Relaxed structures: amorphous La50Lu50 oxynitride with 13% N

A learned potential made each cell by melting and quenching, and DFT then relaxed it at 0 K.

A cell of the glass, with its volume free (La21Lu21N8O51), relaxed in r2SCAN+rVV10:
101
Lattice="11.7479 0 0 0 11.7479 0 0 0 11.7479" pbc="T T T"
O 9.363 10.439 0.066
La 9.862 7.725 0.488
N 4.867 9.207 0.578
La 5.333 2.193 0.812
Lu 0.255 2.379 0.768
La 2.118 8.056 0.811
La 5.575 6.688 0.917
La 7.086 10.138 0.92
La 0.21 10.69 0.904
O 9.619 5.414 1.05
Lu 3.566 10.963 1.087
O 3.26 6.233 1.292
O 1.082 4.209 1.5
O 1.682 0.834 1.592
O 10.066 1.659 1.907
N 0.044 7.638 1.89
O 7.735 8.089 1.94
Lu 11.431 5.559 2.423
O 2.166 9.804 2.411
La 8.52 3.828 2.487
O 3.904 2.83 2.709
O 6.733 2.198 2.818
O 10.789 10.456 2.801
O 4.533 0.004 2.88
O 7.847 10.978 2.889
La 2.899 4.861 3.07
O 5.143 5.474 3.21
Lu 2.637 1.292 3.542
Lu 0.041 8.856 3.748
N 10.028 4.589 3.809
La 10.076 0.434 3.859
Lu 8.044 9.036 3.926
Lu 6.476 0.362 4.097
Lu 5.591 3.399 4.224
O 9.929 8.007 4.21
O 0.925 5.557 4.268
La 3.719 9.836 4.347
O 5.864 8.874 4.444
O 0.787 1.968 4.458
N 7.294 4.784 4.849
Lu 9.078 6.227 5.023
O 1.768 8.51 5.139
O 2.462 11.564 5.249
La 5.771 6.512 5.265
O 8.28 11.154 5.424
O 3.861 2.867 5.5
La 11.345 3.738 5.495
O 11.376 10.804 5.537
O 6.502 1.972 5.624
O 5.202 11.297 5.655
O 7.711 7.753 5.905
Lu 1.44 6.54 6.082
O 3.465 5.899 6.205
Lu 1.015 0.855 6.359
O 10.483 1.713 6.568
Lu 4.808 1.264 6.901
O 9.725 5.648 6.852
Lu 1.134 9.646 6.922
La 6.674 9.94 6.873
Lu 9.832 11.4 6.933
La 7.737 3.715 6.968
Lu 2.916 3.836 7.253
N 0.887 4.604 7.279
O 2.632 1.652 7.732
N 0.387 7.773 7.73
N 6.393 5.543 7.816
O 8.795 9.772 8.014
O 2.881 9.296 8.224
N 0.234 11.383 8.217
O 5.945 2.586 8.345
La 4.288 6.853 8.29
La 7.991 7.158 8.399
Lu 11.189 5.863 8.538
O 5.679 11.506 8.472
O 5.951 8.474 8.619
O 9.54 4.049 8.868
O 3.736 4.663 9.032
La 10.931 2.313 9.129
O 9.03 0.774 9.304
Lu 6.917 1.131 9.595
Lu 1.414 8.161 9.615
La 10.345 10.258 9.68
Lu 5.809 4.332 9.765
La 2.06 0.624 9.875
La 4.493 9.835 9.94
O 9.623 6.668 10.033
O 0.809 6.192 10.245
O 3.382 7.388 10.341
O 1.303 2.697 10.605
Lu 8.865 4.658 10.828
O 7.262 3.037 10.852
O 6.929 5.945 10.851
La 2.434 4.802 11.027
O 11.668 8.883 10.998
O 11.38 0.543 11.083
O 2.266 10.236 11.124
O 4.154 0.574 11.206
O 10.177 2.946 11.309
O 7.065 0.499 11.657
Lu 9.211 1.001 11.738
O 4.71 4.21 11.673

A cell of the glass, with its volume free (La20Lu21N7O51), relaxed in r2SCAN+rVV10:
99
Lattice="11.7198 0 0 0 11.7198 0 0 0 11.7198" pbc="T T T"
Lu 3.514 4.063 0.016
Lu 1.891 0.243 0.335
O 10.167 4.641 0.359
O 9.261 7.688 0.382
O 8.987 10.962 0.363
La 7.714 3.979 0.523
La 10.813 9.465 0.632
La 3.833 9.123 0.873
O 0.378 1.621 1.226
N 1.631 4.658 1.206
O 5.284 4.026 1.279
Lu 9.968 1.133 1.357
O 5.848 8.104 1.429
O 2.194 7.669 1.828
O 8.01 2.03 1.946
O 2.065 10.59 2.024
La 10.338 6.06 2.114
N 4.911 0.792 2.172
O 8.163 5.298 2.535
O 11.091 8.324 2.702
Lu 0.724 3.067 2.814
O 9.925 11.202 2.846
La 7.167 0.024 2.926
Lu 4.798 2.839 2.902
O 10.384 2.515 3.225
La 2.511 5.786 3.241
La 6.6 6.978 3.403
Lu 1.351 9.036 3.475
O 2.872 3.36 3.71
O 0.099 5.134 3.696
O 7.624 9.231 3.665
La 3.405 11.655 3.85
Lu 9.764 9.321 4.131
La 8.245 3.433 4.192
O 4.559 6.256 4.334
O 1.058 1.401 4.365
O 3.268 9.507 4.422
Lu 10.642 0.767 4.451
O 5.985 3.004 4.604
O 5.647 11.409 4.737
O 8.39 1.076 4.843
O 1.678 7.339 4.816
O 0.047 10.26 4.874
O 7.344 5.424 5.212
O 9.806 7.447 5.492
Lu 11.708 6.328 5.596
Lu 6.793 9.857 5.634
Lu 2.197 2.835 5.667
Lu 3.582 7.909 6.007
O 8.924 10.167 5.952
Lu 5.139 4.991 6.059
O 6.055 7.942 6.091
O 2.954 0.839 6.283
Lu 1.045 11.501 6.334
La 5.569 1.372 6.471
N 0.735 4.296 6.508
N 10.909 0.975 6.717
O 4.088 3.241 6.712
Lu 7.697 6.753 6.835
Lu 8.731 0.405 6.976
N 3.574 6.123 7.32
O 6.688 11.144 7.35
La 10.348 8.99 7.478
O 7.877 2.336 7.56
La 10.779 3.179 7.643
N 0.425 7.392 7.7
O 3.437 9.244 7.715
O 6.401 5.347 7.793
O 0.517 10.505 8.093
Lu 1.51 5.582 8.15
O 8.842 7.582 8.464
O 4.9 1.146 8.826
La 3.122 2.526 8.872
O 9.381 11.146 8.859
O 0.727 2.084 9.017
Lu 6.81 3.553 9.04
La 5.092 10.353 8.952
La 1.692 8.935 9.249
Lu 11.31 0.292 9.331
O 11.353 4.724 9.286
La 4.706 6.372 9.306
O 5.942 8.341 9.791
O 4.87 3.975 9.96
La 9.885 6.309 10.115
O 7.967 4.914 10.152
O 2.36 5.125 10.151
Lu 8.286 0.392 10.42
O 7.139 2.185 10.732
O 3.175 7.757 10.83
O 10.133 1.547 10.855
O 0.467 10.848 10.919
O 6.485 10.967 10.873
O 0.094 7.747 10.966
O 3.528 10.834 11.009
La 0.268 3.34 11.111
N 2.866 2.113 11.261
La 5.111 1.119 11.46
La 7.302 8.823 11.503
Lu 1.648 6.568 11.714

A cell of the glass, with its volume free (La21Lu21N8O51), relaxed in r2SCAN+rVV10:
101
Lattice="11.744 0 0 0 11.744 0 0 0 11.744" pbc="T T T"
N 11.62 0.156 0.018
O 6.915 4.312 0.127
O 11.245 6.092 0.227
La 1.541 7.715 0.391
Lu 7.497 10.651 0.391
O 4.146 2.864 0.519
O 10.887 3.023 0.477
Lu 3.878 10.781 0.618
O 8.29 1.024 0.698
La 1.281 1.675 0.705
Lu 6.401 2.052 0.689
Lu 5.575 7.893 0.731
La 9.187 7.668 0.845
Lu 11.163 10.339 1.403
O 5.803 11.659 1.363
O 4.896 5.949 1.554
O 4.026 8.918 1.838
N 9.09 9.967 1.788
La 11.69 4.637 2.044
O 9.034 5.35 2.041
O 1.875 6.018 2.034
O 2.97 0.252 2.217
Lu 6.825 5.088 2.277
O 7.062 7.461 2.256
O 0.745 8.931 2.416
La 9.276 0.972 2.819
N 6.33 3.004 2.771
La 3.857 2.865 2.864
O 11.641 0.152 3.059
O 1.48 3.094 3.283
La 3.449 7.074 3.336
O 10.295 2.891 3.735
La 5.705 11.193 3.706
La 1.982 10.636 3.825
O 11.37 5.692 4.208
O 3.834 4.788 4.321
Lu 7.219 7.663 4.342
La 11.28 8.014 4.316
N 7.628 0.629 4.494
La 9.252 4.811 4.487
O 6.923 5.404 4.492
O 4.733 1.439 4.64
Lu 0.244 1.808 4.59
Lu 6.593 2.498 4.879
O 5.148 7.378 5.018
O 1.716 7.413 5.079
O 3.955 10.232 5.074
La 1.649 4.889 5.204
O 9.14 7.225 5.218
O 6.856 9.618 5.207
O 1.72 0.456 5.512
O 0.186 9.654 5.779
O 10.465 0.858 5.99
Lu 5.154 5.393 5.966
La 8.416 11.242 6.318
Lu 5.071 9.043 6.361
La 3.464 1.616 6.532
N 0.95 3.052 6.573
O 5.458 3.323 6.614
O 8.63 4.189 6.702
O 3.117 5.544 7.037
Lu 0.256 11.369 6.999
La 1.482 8.185 7.321
La 10.258 2.822 7.498
O 7.523 1.178 7.641
La 8.943 6.608 7.65
O 6.049 6.508 7.843
O 10.947 7.964 8.144
O 3.735 8.402 8.053
O 5.766 10.072 8.131
O 8.2 8.711 8.167
O 1.793 10.409 8.23
O 4.208 0.638 8.452
La 6.773 3.383 8.601
O 11.065 4.97 8.623
La 1.549 4.231 8.718
Lu 3.999 6.396 8.831
N 10.82 11.344 8.857
Lu 6.461 0.118 9.151
Lu 3.727 10.303 9.216
Lu 6.497 8.419 9.417
Lu 9.777 9.534 9.411
O 9.021 3.054 9.505
O 4.133 4.237 9.52
O 1.773 6.588 9.557
Lu 11.322 6.758 9.891
O 9.105 6.571 10.092
O 8.21 10.969 10.145
Lu 3.811 2.012 10.195
N 6.048 1.913 10.253
O 1.714 2.699 10.311
Lu 0.846 10.678 10.266
La 9.813 1.052 10.591
O 5.125 6.876 10.627
O 5.387 10.05 10.817
O 2.82 0.215 10.893
O 2.591 9.406 10.985
N 11.265 8.917 11.123
La 9.308 4.485 11.301
O 7.428 8.507 11.416
Lu 4.895 4.794 11.488

A cell of the glass, with its volume free (La21Lu20N7O51), relaxed in r2SCAN+rVV10:
99
Lattice="11.7037 0 0 0 11.7037 0 0 0 11.7037" pbc="T T T"
Lu 8.181 4.539 0.02
O 8.682 8.97 0.006
La 1.815 0.629 0.34
N 0.673 2.697 0.344
O 3.713 6.033 0.488
O 0.953 10.103 0.507
O 9.889 0.347 0.632
Lu 5.692 6.792 0.56
O 6.291 0.262 0.734
O 5.315 8.829 0.856
O 6.726 3.17 1.056
O 9.735 3.341 1.119
Lu 8.998 7.303 1.265
La 11.513 4.804 1.458
O 7.45 5.814 1.645
O 3.563 11.442 1.739
La 7.992 10.531 1.94
O 2.07 4.294 2.142
O 10.815 7.61 2.261
O 2.24 7.853 2.338
Lu 5.114 0.869 2.492
La 10.528 1.548 2.632
Lu 6.048 4.325 2.6
Lu 3.056 5.996 2.734
La 0.352 9.612 2.651
O 5.121 6.297 2.82
La 4.147 9.403 2.811
O 7.938 8.363 2.913
O 4.626 2.884 3.261
O 0.987 1.054 3.443
O 6.134 10.943 3.411
N 9.957 10.542 3.465
O 11.098 4.167 3.739
La 2.296 2.972 4.007
Lu 9.762 8.235 4.207
O 2.084 9.73 4.181
O 8.955 1.901 4.358
O 6.913 4.304 4.482
La 6.543 7.08 4.48
Lu 9.084 4.092 4.594
O 8.887 6.318 4.645
O 4.128 0.607 4.735
O 2.316 5.638 4.882
N 4.759 8.596 5.142
O 11.667 7.568 5.248
Lu 2.195 7.891 5.287
La 1.851 11.595 5.394
Lu 5.332 10.758 5.544
La 6.019 2.448 5.552
Lu 0.011 5.261 5.633
La 9.362 11.599 5.564
O 1.088 3.329 6.056
O 9.047 8.712 6.162
O 7.076 11.659 6.336
O 4.124 3.18 6.478
N 9.704 4.473 6.633
O 11.505 11.153 6.565
Lu 8.737 6.494 6.82
Lu 2.616 4.47 7.146
O 6.653 6.625 7.066
N 2.075 8.697 7.207
La 11.072 8.916 7.415
O 2.191 0.73 7.539
O 4.439 10.707 7.541
O 6.734 3.146 7.621
O 0.722 5.804 7.668
La 4.863 8.335 7.696
O 9.289 1.055 7.827
La 0.285 1.93 7.968
Lu 8.807 3.037 8.158
O 3.751 6.069 8.187
Lu 7.668 11.201 8.355
La 4.185 1.575 8.47
O 9.711 7.06 8.629
Lu 1.96 7.158 8.745
O 2.284 3.22 8.837
La 5.798 4.974 8.804
La 2.13 10.477 8.815
O 9.325 9.906 8.97
O 6.574 9.338 9.111
O 10.717 3.448 9.35
O 6.251 0.477 9.526
Lu 11.028 5.559 9.552
O 0.5 8.782 9.622
Lu 8.132 8.042 9.788
O 3.479 8.696 9.894
O 0.126 0.504 10.021
O 4.876 3.161 10.214
O 3.373 0.206 10.335
O 8.226 2.912 10.287
N 6.924 6.227 10.487
N 1.192 5.97 10.667
La 10.649 10.312 10.815
La 5.169 10.42 10.819
Lu 6.473 1.96 11.056
Lu 10.5 2.128 11.086
La 2.567 4.114 11.087
O 9.908 5.88 11.506
La 2.073 7.906 11.666

A cell of the glass, with its volume free (La21Lu21N8O51), relaxed in r2SCAN+rVV10:
101
Lattice="11.8438 0 0 0 11.8438 0 0 0 11.8438" pbc="T T T"
Lu 11.655 4.136 0.269
La 10.302 9.936 0.627
La 5.164 1.258 0.684
Lu 3.041 4.327 0.893
O 10.708 6.02 0.978
Lu 3.94 9.341 0.978
La 1.485 0.893 1.068
Lu 5.962 5.951 1.152
La 0.879 7.373 1.216
O 5.475 10.821 1.576
O 9.379 3.387 1.67
O 1.205 3.287 1.861
O 8.45 10.93 1.872
O 5.112 7.66 2.115
O 5.056 4.239 2.227
O 2.344 5.82 2.331
O 10.968 8.562 2.336
O 7.728 6.176 2.395
La 9.567 1.229 2.515
O 11.383 11.796 2.501
O 3.352 0.897 2.618
O 2.508 9.055 2.588
O 6.693 1.579 2.705
Lu 9.848 6.666 2.922
Lu 6.842 11.341 3.244
La 7.702 4.007 3.453
Lu 1.357 4.456 3.723
O 11.478 5.593 3.843
La 4.631 2.391 3.919
La 3.375 7.216 3.878
La 6.795 7.824 4.016
La 3.046 10.801 4.139
O 9.068 8.241 4.232
La 10.435 10.08 4.235
O 5.679 9.843 4.337
O 9.528 2.622 4.54
O 8.883 5.542 4.803
N 8.387 11.516 4.915
O 6.616 3.076 5.246
O 2.546 5.463 5.234
O 4.529 0.327 5.342
O 0.651 3.235 5.381
Lu 10.596 4.347 5.364
O 5.243 6.93 5.359
O 2.733 8.905 5.69
N 1.465 11.726 5.892
Lu 8.345 1.532 5.974
O 3.684 2.912 5.964
N 11.06 9.162 6.378
La 6.265 10.664 6.442
Lu 0.038 1.472 6.453
La 9.561 7.331 6.474
Lu 3.093 0.999 6.82
Lu 2.209 4.227 6.99
O 7.865 8.888 7.027
Lu 5.607 3.068 7.133
La 3.951 7.533 7.149
Lu 1.19 9.865 7.056
O 6.551 1.099 7.295
N 10.911 5.159 7.342
N 9.897 1.179 7.544
O 1.387 2.247 7.919
La 9.726 10.545 7.867
O 5.183 9.433 8.053
O 2.119 6.102 8.206
O 7.196 3.687 8.492
Lu 9.162 4.642 8.572
N 4.041 3.63 8.692
O 3.444 0.436 8.799
O 0.07 10.854 8.751
O 2.45 9.113 8.853
O 5.365 6.513 8.955
N 9.117 6.791 8.997
La 11.837 6.299 9.123
La 7.069 8.131 9.127
La 7.329 1.118 9.498
O 8.055 10.604 9.531
Lu 2.742 2.248 9.736
Lu 4.18 10.499 9.701
La 11.072 1.222 9.872
Lu 5.707 4.496 9.938
La 3.292 6.841 10.209
N 10.149 4.311 10.463
Lu 1.159 9.892 10.465
O 5.699 11.807 10.635
O 0.771 2.366 11.029
O 11.526 8.366 11.032
O 5.198 8.904 10.999
O 6.469 2.711 11.128
O 9.108 1.36 11.16
Lu 9.254 6.534 11.236
O 1.458 5.398 11.402
O 7.398 5.396 11.383
O 4.462 5.4 11.537
O 2.889 10.98 11.538
O 11.816 11.411 11.505
Lu 8.482 3.396 11.627
O 2.4 8.317 11.651
O 8.469 8.423 11.726
O 3.343 2.389 11.826
La 7.05 10.194 11.775

A cell of the glass, with its volume free (La21Lu21N8O51), relaxed in r2SCAN+rVV10:
101
Lattice="11.9014 0 0 0 11.9014 0 0 0 11.9014" pbc="T T T"
La 5.079 3.334 0.033
O 10.658 3.593 0.009
La 0.74 7.702 0.048
Lu 4.081 7.359 0.25
N 6.417 6.607 0.427
Lu 7.113 8.765 0.511
La 4.546 11.152 0.654
O 2.857 3.216 0.756
La 9.767 1.497 0.953
O 2.58 8.809 1.027
O 11.503 11.712 1.198
O 7.907 2.857 1.304
O 0.753 5.381 1.43
Lu 7.21 5.01 1.774
Lu 10.813 4.485 1.888
O 5.501 9.147 1.935
O 3.876 6.247 2.063
O 8.422 9.195 2.131
O 9.159 5.748 2.17
O 2.651 11.766 2.218
N 5.628 0.115 2.628
O 5.558 3.466 2.558
N 11.049 2.511 2.719
La 2.707 4.399 2.678
Lu 0.927 1.158 2.789
Lu 6.988 1.765 2.858
La 10.402 10.324 2.885
O 8.654 0.216 2.965
La 2.13 9.632 3.173
Lu 5.149 7.455 3.291
Lu 6.909 10.447 3.464
N 6.72 5.899 3.811
La 8.535 7.318 3.764
Lu 3.915 0.712 3.854
O 11.897 8.694 3.851
N 2.319 2.327 4.018
O 11.875 11.776 4.26
O 3.465 8.225 4.421
Lu 5.843 4.096 4.624
La 10.044 1.511 4.689
O 6.48 8.58 4.68
O 7.724 2.601 4.799
O 3.832 4.859 4.879
O 9.268 9.564 4.855
O 3.038 11.046 5.004
O 4.981 2.053 5.356
O 6.405 11.2 5.59
La 2.392 6.612 5.767
O 9.551 6.565 5.816
Lu 10.868 8.264 5.764
Lu 3.121 3.005 5.867
O 8.786 0.32 6.383
Lu 6.74 1.262 6.376
La 4.481 9.748 6.364
La 1.17 11.478 6.541
La 8.985 4.248 6.574
Lu 8.193 10.165 6.639
N 10.645 2.551 6.738
O 6.56 4.379 6.694
La 6.407 6.82 6.686
O 0.449 7.179 6.788
O 4.154 7.279 7.058
O 2.405 1.416 7.228
O 2.161 4.573 7.19
O 6.703 8.882 7.526
O 2.261 9.826 7.532
O 10.034 9.055 7.615
La 0.664 2.89 8.02
Lu 9.695 1.017 8.15
O 8.351 2.755 8.326
O 6.06 1.494 8.436
O 11.554 0.04 8.616
La 11.004 6.482 8.563
O 4.636 10.703 8.586
Lu 6.348 3.728 8.754
O 8.889 5.461 8.785
O 8.128 11.107 8.82
La 3.58 5.694 8.912
O 5.947 6.028 8.909
La 3.81 1.229 9.249
O 11.46 4.392 9.407
Lu 6.323 9.669 9.472
Lu 2.889 9.605 9.605
N 4.306 3.629 9.684
La 10.035 9.643 9.755
O 1.422 2.075 10.116
Lu 9.412 3.645 10.115
Lu 7.22 0.691 10.209
Lu 7.429 6.304 10.345
O 9.313 1.384 10.447
O 7.96 8.414 10.38
O 0.733 9.631 10.428
O 10.758 7.562 10.499
O 7.34 4.083 10.696
O 4.717 8.896 10.734
O 2.881 11.441 10.681
N 2.396 6.542 10.82
La 0.668 0.014 10.872
O 5.346 1.212 11.244
La 1.248 4.122 11.278
O 6.831 10.785 11.376
